Relaxed surfaces of CuAl2Cr3S8 (R3m)

Miller indices refer to the conventional cell with roughly a = 7.1 Å, c = 17.3 Å. A slab's termination, or an adsorbate's site, needn't be the most stable one. Unless it was free, the lattice is the bulk crystal's, which may come from another functional.

A (11-20) slab with CO added as an adsorbate (8 Al, 1 C, 12 Cr, 4 Cu, 1 O and 32 S atoms), relaxed in r2SCAN with the first 28 atoms held:
58
Lattice="7.0305 0 0 -0.0448 9.9233 0 0 0 28.5698" pbc="T T F"
S 3.428 8.795 5.925
S 3.531 3.496 6.112
Cr 3.495 1.077 6.329
S 1.595 6.065 7.66
S 5.306 6.1 7.69
Al 3.455 7.408 7.674
S 1.815 1.444 7.815
S 5.174 1.377 7.833
Al 2.08 3.832 7.904
Cr 5.103 3.765 7.861
Cu -0.001 0.27 8.172
S 0.017 3.781 9.334
Cr 6.978 6.196 9.449
Cr 3.493 1.258 9.552
S 3.588 3.63 9.588
S -0.026 8.558 9.608
S 3.484 8.738 9.628
Al 7.001 2.499 11.249
S 5.362 6.243 11.243
S 1.587 6.272 11.235
Al 5.295 8.579 11.244
S 5.164 1.133 11.298
S 1.829 1.176 11.3
Cr 1.678 8.638 11.258
Cu 3.461 5.019 11.389
Cr 6.992 6.222 12.945
S 6.986 8.59 12.887
S 3.482 8.738 12.939
Cr 3.5 1.258 13.124
S -0.013 3.776 13.13
S 3.493 3.627 13.18
Cu 6.997 0.052 14.689
S 1.867 1.281 14.823
S 5.123 1.307 14.836
Al 1.8 3.615 14.819
Cr 5.215 3.674 14.808
S 1.627 6.091 14.774
S 5.325 6.139 14.772
Al 3.464 7.457 14.816
S -0.012 3.781 16.439
S 3.509 3.593 16.457
Cr 6.994 6.229 16.522
S 0.107 8.595 16.502
Cr 3.477 1.232 16.617
S 3.521 8.74 16.732
Cu 3.482 5.22 17.902
Al 5.587 8.792 18.115
S 5.293 6.404 18.24
S 1.626 6.315 18.262
Cr 1.641 8.713 18.31
S 5.124 1.093 18.407
S 1.804 1.172 18.374
Al 6.968 2.448 18.381
Cr 6.952 6.021 19.738
S 6.962 8.44 19.979
C 2.787 8.769 20.011
S 6.913 3.822 20.144
O 3.303 8.807 21.015

A (11-20) slab with CO added as an adsorbate (8 Al, 1 C, 12 Cr, 4 Cu, 1 O and 32 S atoms), relaxed in r2SCAN with the first 28 atoms held:
58
Lattice="7.0305 0 0 -0.0448 9.9233 0 0 0 28.5698" pbc="T T F"
S 3.428 8.795 5.925
S 3.531 3.496 6.112
Cr 3.495 1.077 6.329
S 1.595 6.065 7.66
S 5.306 6.1 7.69
Al 3.455 7.408 7.674
S 1.815 1.444 7.815
S 5.174 1.377 7.833
Al 2.08 3.832 7.904
Cr 5.103 3.765 7.861
Cu -0.001 0.27 8.172
S 0.017 3.781 9.334
Cr 6.978 6.196 9.449
Cr 3.493 1.258 9.552
S 3.588 3.63 9.588
S -0.026 8.558 9.608
S 3.484 8.738 9.628
Al 7.001 2.499 11.249
S 5.362 6.243 11.243
S 1.587 6.272 11.235
Al 5.295 8.579 11.244
S 5.164 1.133 11.298
S 1.829 1.176 11.3
Cr 1.678 8.638 11.258
Cu 3.461 5.019 11.389
Cr 6.992 6.222 12.945
S 6.986 8.59 12.887
S 3.482 8.738 12.939
Cr 3.501 1.262 13.124
S -0.011 3.775 13.132
S 3.494 3.63 13.187
Cu 7.001 0.059 14.681
S 1.871 1.287 14.827
S 5.126 1.316 14.833
Al 1.815 3.623 14.838
Cr 5.215 3.682 14.817
S 1.628 6.089 14.764
S 5.321 6.135 14.761
Al 3.464 7.456 14.817
S -0.005 3.762 16.433
S 3.517 3.624 16.486
Cr 6.986 6.199 16.499
S 0.048 8.572 16.468
Cr 3.489 1.249 16.613
S 3.509 8.743 16.725
Al 5.553 8.755 18.137
S 1.657 6.3 18.203
S 5.282 6.351 18.209
Cr 1.566 8.696 18.193
S 1.814 1.116 18.373
S 5.14 1.084 18.396
Al 6.997 2.429 18.383
Cu 3.49 4.878 18.391
Cr 6.983 6.039 19.685
S -0.026 8.433 19.93
C 3.474 3.963 20.005
S 6.978 3.827 20.12
O 3.464 3.449 21.011

A (11-20) slab with CO added as an adsorbate (8 Al, 1 C, 12 Cr, 4 Cu, 1 O and 32 S atoms), relaxed in r2SCAN with the first 28 atoms held:
58
Lattice="7.0305 0 0 -0.0448 9.9233 0 0 0 28.5698" pbc="T T F"
S 3.428 8.795 5.925
S 3.531 3.496 6.112
Cr 3.495 1.077 6.329
S 1.595 6.065 7.66
S 5.306 6.1 7.69
Al 3.455 7.408 7.674
S 1.815 1.444 7.815
S 5.174 1.377 7.833
Al 2.08 3.832 7.904
Cr 5.103 3.765 7.861
Cu -0.001 0.27 8.172
S 0.017 3.781 9.334
Cr 6.978 6.196 9.449
Cr 3.493 1.258 9.552
S 3.588 3.63 9.588
S -0.026 8.558 9.608
S 3.484 8.738 9.628
Al 7.001 2.499 11.249
S 5.362 6.243 11.243
S 1.587 6.272 11.235
Al 5.295 8.579 11.244
S 5.164 1.133 11.298
S 1.829 1.176 11.3
Cr 1.678 8.638 11.258
Cu 3.461 5.019 11.389
Cr 6.992 6.222 12.945
S 6.986 8.59 12.887
S 3.482 8.738 12.939
Cr 3.501 1.261 13.123
S -0.01 3.777 13.128
S 3.494 3.63 13.181
Cu 7 0.058 14.678
S 1.87 1.283 14.824
S 5.127 1.313 14.833
Al 1.805 3.618 14.823
Cr 5.217 3.679 14.808
S 1.625 6.093 14.775
S 5.328 6.139 14.778
Al 3.467 7.456 14.816
S -0.005 3.777 16.437
S 3.514 3.599 16.461
Cr 6.999 6.22 16.538
S 0.062 8.59 16.477
Cr 3.486 1.234 16.617
S 3.521 8.742 16.725
Cu 3.533 5.256 17.878
S 1.662 6.345 18.228
Cr 1.584 8.744 18.193
Al 5.583 8.772 18.161
S 5.344 6.407 18.313
S 5.128 1.082 18.409
S 1.808 1.153 18.368
Al 6.972 2.445 18.377
Cr 0.062 6.083 19.828
S 0.031 8.509 19.958
S 6.883 3.823 20.121
C 1.414 5.944 21.346
O 2.191 5.821 22.156

A (11-20) slab (8 Al, 12 Cr, 4 Cu and 32 S atoms), relaxed in r2SCAN with the first 28 atoms held:
56
Lattice="7.0305 0 0 -0.0448 9.9233 0 0 0 28.5698" pbc="T T F"
S 3.428 8.795 5.925
S 3.531 3.496 6.112
Cr 3.495 1.077 6.329
S 1.595 6.065 7.66
S 5.306 6.1 7.69
Al 3.455 7.408 7.674
S 1.815 1.444 7.815
S 5.174 1.377 7.833
Al 2.08 3.832 7.904
Cr 5.103 3.765 7.861
Cu -0.001 0.27 8.172
S 0.017 3.781 9.334
Cr 6.978 6.196 9.449
Cr 3.493 1.258 9.552
S 3.588 3.63 9.588
S -0.026 8.558 9.608
S 3.484 8.738 9.628
Al 7.001 2.499 11.249
S 5.362 6.243 11.243
S 1.587 6.272 11.235
Al 5.295 8.579 11.244
S 5.164 1.133 11.298
S 1.829 1.176 11.3
Cr 1.678 8.638 11.258
Cu 3.461 5.019 11.389
Cr 6.992 6.222 12.945
S 6.986 8.59 12.887
S 3.482 8.738 12.939
Cr 3.5 1.26 13.124
S -0.011 3.776 13.13
S 3.493 3.628 13.182
Cu 6.999 0.057 14.68
S 1.869 1.282 14.825
S 5.125 1.311 14.834
Al 1.802 3.618 14.825
Cr 5.217 3.676 14.81
S 1.626 6.094 14.772
S 5.322 6.138 14.769
Al 3.464 7.461 14.82
S -0.008 3.776 16.441
S 3.512 3.596 16.46
Cr 6.986 6.219 16.518
S 0.05 8.591 16.481
Cr 3.486 1.234 16.619
S 3.51 8.743 16.735
Cu 3.492 5.233 17.895
S 1.636 6.338 18.238
Cr 1.565 8.726 18.209
Al 5.571 8.792 18.163
S 5.307 6.404 18.254
S 1.813 1.138 18.379
S 5.134 1.102 18.409
Al 6.993 2.447 18.393
Cr 6.986 6.038 19.741
S -0.009 8.458 19.957
S 6.964 3.832 20.143

A (11-20) slab (8 Al, 12 Cr, 4 Cu and 32 S atoms), relaxed in HSE06+D4 with the first 28 atoms held:
56
Lattice="7.0305 0 0 -0.0448 9.9233 0 0 0 28.5698" pbc="T T F"
S 3.428 8.795 5.925
S 3.531 3.496 6.112
Cr 3.495 1.077 6.329
S 1.595 6.065 7.66
S 5.306 6.1 7.69
Al 3.455 7.408 7.674
S 1.815 1.444 7.815
S 5.174 1.377 7.833
Al 2.08 3.832 7.904
Cr 5.103 3.765 7.861
Cu -0.001 0.27 8.172
S 0.017 3.781 9.334
Cr 6.978 6.196 9.449
Cr 3.493 1.258 9.552
S 3.588 3.63 9.588
S -0.026 8.558 9.608
S 3.484 8.738 9.628
Al 7.001 2.499 11.249
S 5.362 6.243 11.243
S 1.587 6.272 11.235
Al 5.295 8.579 11.244
S 5.164 1.133 11.298
S 1.829 1.176 11.3
Cr 1.678 8.638 11.258
Cu 3.461 5.019 11.389
Cr 6.992 6.222 12.945
S 6.986 8.59 12.887
S 3.482 8.738 12.939
Cr 3.499 1.258 13.095
S -0.01 3.784 13.106
S 3.489 3.611 13.156
Cu 6.998 0.09 14.639
S 1.638 6.076 14.728
S 5.315 6.124 14.727
S 1.874 1.293 14.777
S 5.115 1.327 14.786
Al 1.809 3.61 14.778
Cr 5.21 3.672 14.759
Al 3.462 7.444 14.784
S 3.511 3.583 16.395
S -0.008 3.781 16.359
Cr 6.991 6.214 16.442
S 0.059 8.571 16.401
Cr 3.486 1.237 16.54
S 3.516 8.747 16.666
Cu 3.499 5.209 17.847
S 1.632 6.347 18.141
Cr 1.566 8.723 18.118
Al 5.578 8.788 18.063
S 5.317 6.418 18.151
S 1.805 1.132 18.272
S 5.141 1.092 18.305
Al 6.99 2.437 18.278
Cr 6.988 6.035 19.635
S -0.006 8.455 19.851
S 6.958 3.835 20.013

A (11-20) slab with CO added as an adsorbate (8 Al, 1 C, 12 Cr, 4 Cu, 1 O and 32 S atoms), relaxed in HSE06+D4 with the first 28 atoms held:
58
Lattice="7.0305 0 0 -0.0448 9.9233 0 0 0 28.5698" pbc="T T F"
S 3.428 8.795 5.925
S 3.531 3.496 6.112
Cr 3.495 1.077 6.329
S 1.595 6.065 7.66
S 5.306 6.1 7.69
Al 3.455 7.408 7.674
S 1.815 1.444 7.815
S 5.174 1.377 7.833
Al 2.08 3.832 7.904
Cr 5.103 3.765 7.861
Cu -0.001 0.27 8.172
S 0.017 3.781 9.334
Cr 6.978 6.196 9.449
Cr 3.493 1.258 9.552
S 3.588 3.63 9.588
S -0.026 8.558 9.608
S 3.484 8.738 9.628
Al 7.001 2.499 11.249
S 5.362 6.243 11.243
S 1.587 6.272 11.235
Al 5.295 8.579 11.244
S 5.164 1.133 11.298
S 1.829 1.176 11.3
Cr 1.678 8.638 11.258
Cu 3.461 5.019 11.389
Cr 6.992 6.222 12.945
S 6.986 8.59 12.887
S 3.482 8.738 12.939
Cr 3.498 1.257 13.095
S -0.011 3.783 13.106
S 3.489 3.611 13.154
Cu 6.992 0.083 14.647
S 1.638 6.073 14.732
S 5.317 6.124 14.729
S 1.87 1.292 14.775
S 5.111 1.324 14.79
Al 1.805 3.607 14.772
Cr 5.208 3.672 14.758
Al 3.462 7.442 14.78
S 3.508 3.58 16.393
S -0.011 3.785 16.358
Cr 6.996 6.223 16.446
S 0.11 8.574 16.416
Cr 3.474 1.236 16.538
S 3.521 8.743 16.663
Cu 3.486 5.198 17.853
Al 5.594 8.784 18.015
S 5.301 6.418 18.14
S 1.62 6.327 18.166
Cr 1.631 8.708 18.201
S 5.132 1.077 18.302
S 1.796 1.164 18.276
Al 6.967 2.437 18.265
Cr 6.952 6.02 19.635
S 6.968 8.437 19.872
C 2.794 8.769 19.92
S 6.902 3.823 20.015
O 3.319 8.795 20.91

A (11-20) slab with CO added as an adsorbate (8 Al, 1 C, 12 Cr, 4 Cu, 1 O and 32 S atoms), relaxed in HSE06+D4 with the first 28 atoms held:
58
Lattice="7.0305 0 0 -0.0448 9.9233 0 0 0 28.5698" pbc="T T F"
S 3.428 8.795 5.925
S 3.531 3.496 6.112
Cr 3.495 1.077 6.329
S 1.595 6.065 7.66
S 5.306 6.1 7.69
Al 3.455 7.408 7.674
S 1.815 1.444 7.815
S 5.174 1.377 7.833
Al 2.08 3.832 7.904
Cr 5.103 3.765 7.861
Cu -0.001 0.27 8.172
S 0.017 3.781 9.334
Cr 6.978 6.196 9.449
Cr 3.493 1.258 9.552
S 3.588 3.63 9.588
S -0.026 8.558 9.608
S 3.484 8.738 9.628
Al 7.001 2.499 11.249
S 5.362 6.243 11.243
S 1.587 6.272 11.235
Al 5.295 8.579 11.244
S 5.164 1.133 11.298
S 1.829 1.176 11.3
Cr 1.678 8.638 11.258
Cu 3.461 5.019 11.389
Cr 6.992 6.222 12.945
S 6.986 8.59 12.887
S 3.482 8.738 12.939
Cr 3.5 1.259 13.096
S -0.01 3.783 13.108
S 3.492 3.612 13.16
Cu 7.001 0.092 14.641
S 1.639 6.072 14.721
S 5.315 6.122 14.719
S 1.877 1.3 14.781
S 5.117 1.332 14.786
Al 1.821 3.616 14.788
Cr 5.209 3.678 14.765
Al 3.463 7.439 14.78
S 3.516 3.614 16.416
S -0.004 3.767 16.354
Cr 6.99 6.193 16.426
S 0.057 8.551 16.391
Cr 3.491 1.253 16.537
S 3.512 8.749 16.656
Al 5.555 8.748 18.033
S 1.654 6.308 18.111
S 5.283 6.364 18.107
Cr 1.568 8.69 18.105
S 1.809 1.108 18.27
S 5.151 1.072 18.292
Al 6.998 2.417 18.268
Cu 3.495 4.872 18.308
Cr 6.976 6.037 19.58
S -0.031 8.43 19.823
C 3.475 3.929 19.944
S 6.973 3.824 19.993
O 3.464 3.393 20.929

A (11-20) slab with H added as an adsorbate (8 Al, 12 Cr, 4 Cu, 1 H and 32 S atoms, net moment 1 μB), relaxed in r2SCAN with the first 28 atoms held:
57
Lattice="7.0305 0 0 -0.0448 9.9233 0 0 0 28.5698" pbc="T T F"
S 3.428 8.795 5.925
S 3.531 3.496 6.112
Cr 3.495 1.077 6.329
S 1.595 6.065 7.66
S 5.306 6.1 7.69
Al 3.455 7.408 7.674
S 1.815 1.444 7.815
S 5.174 1.377 7.833
Al 2.08 3.832 7.904
Cr 5.103 3.765 7.861
Cu -0.001 0.27 8.172
S 0.017 3.781 9.334
Cr 6.978 6.196 9.449
Cr 3.493 1.258 9.552
S 3.588 3.63 9.588
S -0.026 8.558 9.608
S 3.484 8.738 9.628
Al 7.001 2.499 11.249
S 5.362 6.243 11.243
S 1.587 6.272 11.235
Al 5.295 8.579 11.244
S 5.164 1.133 11.298
S 1.829 1.176 11.3
Cr 1.678 8.638 11.258
Cu 3.461 5.019 11.389
Cr 6.992 6.222 12.945
S 6.986 8.59 12.887
S 3.482 8.738 12.939
Cr 3.499 1.258 13.115
S -0.008 3.78 13.126
S 3.498 3.628 13.169
Cu 7.003 0.044 14.688
S 1.863 1.29 14.817
S 5.133 1.313 14.82
Al 1.805 3.636 14.8
Cr 5.216 3.684 14.796
S 1.613 6.097 14.786
S 5.338 6.141 14.789
Al 3.468 7.435 14.81
S 3.508 3.593 16.432
S -0.014 3.78 16.45
S 0.059 8.595 16.505
Cr 3.492 1.238 16.586
Cr 6.995 6.228 16.626
S 3.525 8.76 16.706
Cu 3.516 5.271 17.786
Cr 1.608 8.742 18.208
Al 5.553 8.762 18.159
Al 6.996 2.345 18.252
S 1.717 6.368 18.288
S 5.119 1.104 18.398
S 1.858 1.171 18.393
S 5.269 6.414 18.351
Cr 0.014 6.192 19.836
S 0.014 8.561 19.949
S 6.999 3.733 20.144
H 1.267 3.496 20.399

A (11-20) slab with H added as an adsorbate (8 Al, 12 Cr, 4 Cu, 1 H and 32 S atoms, net moment 1 μB), relaxed in r2SCAN with the first 28 atoms held:
57
Lattice="7.0305 0 0 -0.0448 9.9233 0 0 0 28.5698" pbc="T T F"
S 3.428 8.795 5.925
S 3.531 3.496 6.112
Cr 3.495 1.077 6.329
S 1.595 6.065 7.66
S 5.306 6.1 7.69
Al 3.455 7.408 7.674
S 1.815 1.444 7.815
S 5.174 1.377 7.833
Al 2.08 3.832 7.904
Cr 5.103 3.765 7.861
Cu -0.001 0.27 8.172
S 0.017 3.781 9.334
Cr 6.978 6.196 9.449
Cr 3.493 1.258 9.552
S 3.588 3.63 9.588
S -0.026 8.558 9.608
S 3.484 8.738 9.628
Al 7.001 2.499 11.249
S 5.362 6.243 11.243
S 1.587 6.272 11.235
Al 5.295 8.579 11.244
S 5.164 1.133 11.298
S 1.829 1.176 11.3
Cr 1.678 8.638 11.258
Cu 3.461 5.019 11.389
Cr 6.992 6.222 12.945
S 6.986 8.59 12.887
S 3.482 8.738 12.939
Cr 3.496 1.257 13.116
S -0.006 3.776 13.132
S 3.492 3.626 13.171
Cu 6.987 0.041 14.684
S 1.864 1.283 14.836
S 5.134 1.316 14.813
Al 1.809 3.628 14.811
Cr 5.214 3.688 14.792
S 1.63 6.097 14.783
S 5.324 6.134 14.768
Al 3.474 7.466 14.836
S 3.519 3.591 16.444
S 7.007 3.786 16.442
Cr 6.994 6.237 16.545
S 0.022 8.604 16.481
Cr 3.535 1.232 16.568
S 3.531 8.741 16.759
Cu 3.487 5.207 17.899
Al 5.585 8.752 18.166
S 1.744 1.21 18.344
S 1.633 6.287 18.288
S 5.301 6.373 18.264
Cr 1.643 8.636 18.33
S 5.111 1.107 18.4
Al 6.835 2.59 18.423
H 2.368 1.648 19.454
Cr 6.96 6.067 19.794
S 6.957 8.451 20.024
S 6.95 3.817 20.229

A (11-20) slab with H added as an adsorbate (8 Al, 12 Cr, 4 Cu, 1 H and 32 S atoms, net moment 1 μB), relaxed in HSE06+D4 with the first 28 atoms held:
57
Lattice="7.0305 0 0 -0.0448 9.9233 0 0 0 28.5698" pbc="T T F"
S 3.428 8.795 5.925
S 3.531 3.496 6.112
Cr 3.495 1.077 6.329
S 1.595 6.065 7.66
S 5.306 6.1 7.69
Al 3.455 7.408 7.674
S 1.815 1.444 7.815
S 5.174 1.377 7.833
Al 2.08 3.832 7.904
Cr 5.103 3.765 7.861
Cu -0.001 0.27 8.172
S 0.017 3.781 9.334
Cr 6.978 6.196 9.449
Cr 3.493 1.258 9.552
S 3.588 3.63 9.588
S -0.026 8.558 9.608
S 3.484 8.738 9.628
Al 7.001 2.499 11.249
S 5.362 6.243 11.243
S 1.587 6.272 11.235
Al 5.295 8.579 11.244
S 5.164 1.133 11.298
S 1.829 1.176 11.3
Cr 1.678 8.638 11.258
Cu 3.461 5.019 11.389
Cr 6.992 6.222 12.945
S 6.986 8.59 12.887
S 3.482 8.738 12.939
Cr 3.498 1.258 13.087
S 3.496 3.612 13.144
S -0.006 3.787 13.103
Cu 7.003 0.081 14.643
Cr 5.211 3.681 14.747
S 1.622 6.08 14.741
S 5.331 6.131 14.746
S 1.869 1.304 14.767
S 5.125 1.331 14.77
Al 1.815 3.627 14.757
Al 3.465 7.427 14.781
S 3.511 3.584 16.369
S -0.011 3.787 16.368
S 0.067 8.58 16.421
Cr 3.493 1.243 16.507
Cr 6.996 6.228 16.528
S 3.525 8.768 16.637
Cu 3.514 5.286 17.704
Al 6.994 2.327 18.135
Cr 1.6 8.735 18.114
Al 5.561 8.752 18.061
S 1.688 6.378 18.173
S 5.293 6.426 18.225
S 5.125 1.088 18.288
S 1.853 1.162 18.281
Cr 0.011 6.181 19.817
S 0.019 8.581 19.853
S 7.002 3.687 20.035
H 1.27 3.443 20.282

A (11-20) slab with H added as an adsorbate (8 Al, 12 Cr, 4 Cu, 1 H and 32 S atoms, net moment 1 μB), relaxed in RPBE with the first 45 atoms held:
57
Lattice="7.1221 0 0 -0.0569 10.0484 0 0 0 28.7711" pbc="T T F"
S 3.477 8.905 5.927
S 3.595 3.506 6.133
Cr 3.547 1.065 6.377
S 1.604 6.138 7.674
S 5.371 6.171 7.708
Al 3.494 7.496 7.704
S 1.847 1.469 7.848
S 5.23 1.411 7.884
Cr 5.163 3.82 7.909
Al 2.123 3.885 7.932
Cu 7.119 0.278 8.208
S 0.015 3.836 9.382
Cr 7.057 6.268 9.492
Cr 3.53 1.275 9.616
S 3.635 3.666 9.643
S -0.033 8.656 9.669
S 3.516 8.852 9.689
Al 7.085 2.533 11.326
S 5.437 6.326 11.311
S 1.578 6.368 11.307
Al 5.352 8.689 11.317
Cr 1.687 8.754 11.332
S 5.215 1.147 11.381
S 1.851 1.19 11.383
Cu 3.491 5.093 11.477
Cr 7.07 6.302 13.036
S 7.069 8.689 12.971
S 3.512 8.855 13.033
Cr 3.538 1.277 13.234
S -0.021 3.831 13.237
S 3.536 3.665 13.299
Cu 7.08 0.069 14.793
Cr 5.277 3.73 14.938
S 1.625 6.172 14.89
S 5.384 6.215 14.887
Al 3.496 7.558 14.944
S 1.904 1.302 14.96
S 5.168 1.344 14.964
Al 1.82 3.665 14.953
S 3.556 3.632 16.601
S -0.017 3.828 16.582
S 0.046 8.69 16.628
Cr 7.063 6.299 16.655
Cr 3.524 1.244 16.779
S 3.547 8.86 16.888
Cu 3.533 5.295 18.065
Al 5.643 8.917 18.321
S 1.661 6.442 18.413
S 5.363 6.5 18.443
Cr 1.562 8.847 18.36
Al 7.08 2.451 18.536
S 1.84 1.145 18.559
S 5.183 1.12 18.591
Cr 7.083 6.025 19.86
S -0.004 8.529 20.083
S 7.058 3.858 20.308
H 0.061 6.327 21.419

A (11-20) slab with H added as an adsorbate (8 Al, 12 Cr, 4 Cu, 1 H and 32 S atoms, net moment 0.9 μB), relaxed in RPBE with the first 45 atoms held:
57
Lattice="7.1221 0 0 -0.0569 10.0484 0 0 0 28.7711" pbc="T T F"
S 3.477 8.905 5.927
S 3.595 3.506 6.133
Cr 3.547 1.065 6.377
S 1.604 6.138 7.674
S 5.371 6.171 7.708
Al 3.494 7.496 7.704
S 1.847 1.469 7.848
S 5.23 1.411 7.884
Cr 5.163 3.82 7.909
Al 2.123 3.885 7.932
Cu 7.119 0.278 8.208
S 0.015 3.836 9.382
Cr 7.057 6.268 9.492
Cr 3.53 1.275 9.616
S 3.635 3.666 9.643
S -0.033 8.656 9.669
S 3.516 8.852 9.689
Al 7.085 2.533 11.326
S 5.437 6.326 11.311
S 1.578 6.368 11.307
Al 5.352 8.689 11.317
Cr 1.687 8.754 11.332
S 5.215 1.147 11.381
S 1.851 1.19 11.383
Cu 3.491 5.093 11.477
Cr 7.07 6.302 13.036
S 7.069 8.689 12.971
S 3.512 8.855 13.033
Cr 3.538 1.277 13.234
S -0.021 3.831 13.237
S 3.536 3.665 13.299
Cu 7.08 0.069 14.793
Cr 5.277 3.73 14.938
S 1.625 6.172 14.89
S 5.384 6.215 14.887
Al 3.496 7.558 14.944
S 1.904 1.302 14.96
S 5.168 1.344 14.964
Al 1.82 3.665 14.953
S 3.556 3.632 16.601
S -0.017 3.828 16.582
S 0.046 8.69 16.628
Cr 7.063 6.299 16.655
Cr 3.524 1.244 16.779
S 3.547 8.86 16.888
Cu 3.519 5.295 18.056
Al 5.66 8.856 18.319
S 1.628 6.373 18.434
S 5.365 6.467 18.415
S 1.726 1.201 18.542
Cr 1.632 8.728 18.459
S 5.148 1.099 18.599
Al 6.882 2.626 18.608
H 2.328 1.609 19.686
Cr 7.036 6.123 19.949
S 7.07 8.531 20.189
S 6.996 3.859 20.433

A (11-20) slab with H added as an adsorbate (8 Al, 12 Cr, 4 Cu, 1 H and 32 S atoms, net moment 7 μB), relaxed in RPBE with the first 45 atoms held:
57
Lattice="7.1221 0 0 -0.0569 10.0484 0 0 0 28.7711" pbc="T T F"
S 3.477 8.905 5.927
S 3.595 3.506 6.133
Cr 3.547 1.065 6.377
S 1.604 6.138 7.674
S 5.371 6.171 7.708
Al 3.494 7.496 7.704
S 1.847 1.469 7.848
S 5.23 1.411 7.884
Cr 5.163 3.82 7.909
Al 2.123 3.885 7.932
Cu 7.119 0.278 8.208
S 0.015 3.836 9.382
Cr 7.057 6.268 9.492
Cr 3.53 1.275 9.616
S 3.635 3.666 9.643
S -0.033 8.656 9.669
S 3.516 8.852 9.689
Al 7.085 2.533 11.326
S 5.437 6.326 11.311
S 1.578 6.368 11.307
Al 5.352 8.689 11.317
Cr 1.687 8.754 11.332
S 5.215 1.147 11.381
S 1.851 1.19 11.383
Cu 3.491 5.093 11.477
Cr 7.07 6.302 13.036
S 7.069 8.689 12.971
S 3.512 8.855 13.033
Cr 3.538 1.277 13.234
S -0.021 3.831 13.237
S 3.536 3.665 13.299
Cu 7.08 0.069 14.793
Cr 5.277 3.73 14.938
S 1.625 6.172 14.89
S 5.384 6.215 14.887
Al 3.496 7.558 14.944
S 1.904 1.302 14.96
S 5.168 1.344 14.964
Al 1.82 3.665 14.953
S 3.556 3.632 16.601
S -0.017 3.828 16.582
S 0.046 8.69 16.628
Cr 7.063 6.299 16.655
Cr 3.524 1.244 16.779
S 3.547 8.86 16.888
Cu 3.526 5.403 17.943
Cr 1.594 8.866 18.325
Al 5.627 8.895 18.299
S 1.652 6.491 18.408
S 5.379 6.533 18.438
S 1.873 1.139 18.529
S 5.146 1.071 18.575
Al 7.063 2.341 18.552
Cr 7.07 5.206 19.282
S 0.048 8.971 20.179
S 7.054 3.383 20.529
H -0.019 7.653 20.511

A (11-20) slab with H added as an adsorbate (8 Al, 12 Cr, 4 Cu, 1 H and 32 S atoms, net moment 5 μB), relaxed in RPBE with the first 45 atoms held:
57
Lattice="7.1221 0 0 -0.0569 10.0484 0 0 0 28.7711" pbc="T T F"
S 3.477 8.905 5.927
S 3.595 3.506 6.133
Cr 3.547 1.065 6.377
S 1.604 6.138 7.674
S 5.371 6.171 7.708
Al 3.494 7.496 7.704
S 1.847 1.469 7.848
S 5.23 1.411 7.884
Cr 5.163 3.82 7.909
Al 2.123 3.885 7.932
Cu 7.119 0.278 8.208
S 0.015 3.836 9.382
Cr 7.057 6.268 9.492
Cr 3.53 1.275 9.616
S 3.635 3.666 9.643
S -0.033 8.656 9.669
S 3.516 8.852 9.689
Al 7.085 2.533 11.326
S 5.437 6.326 11.311
S 1.578 6.368 11.307
Al 5.352 8.689 11.317
Cr 1.687 8.754 11.332
S 5.215 1.147 11.381
S 1.851 1.19 11.383
Cu 3.491 5.093 11.477
Cr 7.07 6.302 13.036
S 7.069 8.689 12.971
S 3.512 8.855 13.033
Cr 3.538 1.277 13.234
S -0.021 3.831 13.237
S 3.536 3.665 13.299
Cu 7.08 0.069 14.793
Cr 5.277 3.73 14.938
S 1.625 6.172 14.89
S 5.384 6.215 14.887
Al 3.496 7.558 14.944
S 1.904 1.302 14.96
S 5.168 1.344 14.964
Al 1.82 3.665 14.953
S 3.556 3.632 16.601
S -0.017 3.828 16.582
S 0.046 8.69 16.628
Cr 7.063 6.299 16.655
Cr 3.524 1.244 16.779
S 3.547 8.86 16.888
Cu 3.642 5.231 18.103
S 1.769 6.381 18.227
Al 5.628 8.933 18.305
S 5.421 6.493 18.379
Al 7.107 2.476 18.534
Cr 1.703 8.803 18.504
S 1.864 1.184 18.621
S 5.213 1.154 18.607
Cr 0.135 6.215 19.647
H 2.906 8.691 19.613
S 7.045 8.474 20.181
S 0.032 4.08 20.254

A (11-20) slab (8 Al, 12 Cr, 4 Cu and 32 S atoms), relaxed in RPBE with the first 45 atoms held:
56
Lattice="7.1221 0 0 -0.0569 10.0484 0 0 0 28.7711" pbc="T T F"
S 3.477 8.905 5.927
S 3.595 3.506 6.133
Cr 3.547 1.065 6.377
S 1.604 6.138 7.674
S 5.371 6.171 7.708
Al 3.494 7.496 7.704
S 1.847 1.469 7.848
S 5.23 1.411 7.884
Cr 5.163 3.82 7.909
Al 2.123 3.885 7.932
Cu 7.119 0.278 8.208
S 0.015 3.836 9.382
Cr 7.057 6.268 9.492
Cr 3.53 1.275 9.616
S 3.635 3.666 9.643
S -0.033 8.656 9.669
S 3.516 8.852 9.689
Al 7.085 2.533 11.326
S 5.437 6.326 11.311
S 1.578 6.368 11.307
Al 5.352 8.689 11.317
Cr 1.687 8.754 11.332
S 5.215 1.147 11.381
S 1.851 1.19 11.383
Cu 3.491 5.093 11.477
Cr 7.07 6.302 13.036
S 7.069 8.689 12.971
S 3.512 8.855 13.033
Cr 3.538 1.277 13.234
S -0.021 3.831 13.237
S 3.536 3.665 13.299
Cu 7.08 0.069 14.793
Cr 5.277 3.73 14.938
S 1.625 6.172 14.89
S 5.384 6.215 14.887
Al 3.496 7.558 14.944
S 1.904 1.302 14.96
S 5.168 1.344 14.964
Al 1.82 3.665 14.953
S 3.556 3.632 16.601
S -0.017 3.828 16.582
S 0.046 8.69 16.628
Cr 7.063 6.299 16.655
Cr 3.524 1.244 16.779
S 3.547 8.86 16.888
Cu 3.527 5.306 18.058
Al 5.657 8.908 18.34
S 1.639 6.436 18.389
S 5.379 6.493 18.421
Cr 1.573 8.848 18.362
S 1.836 1.149 18.562
S 5.193 1.114 18.596
Al 7.081 2.474 18.566
Cr 7.078 6.094 19.896
S 0.008 8.536 20.137
S 7.064 3.884 20.343
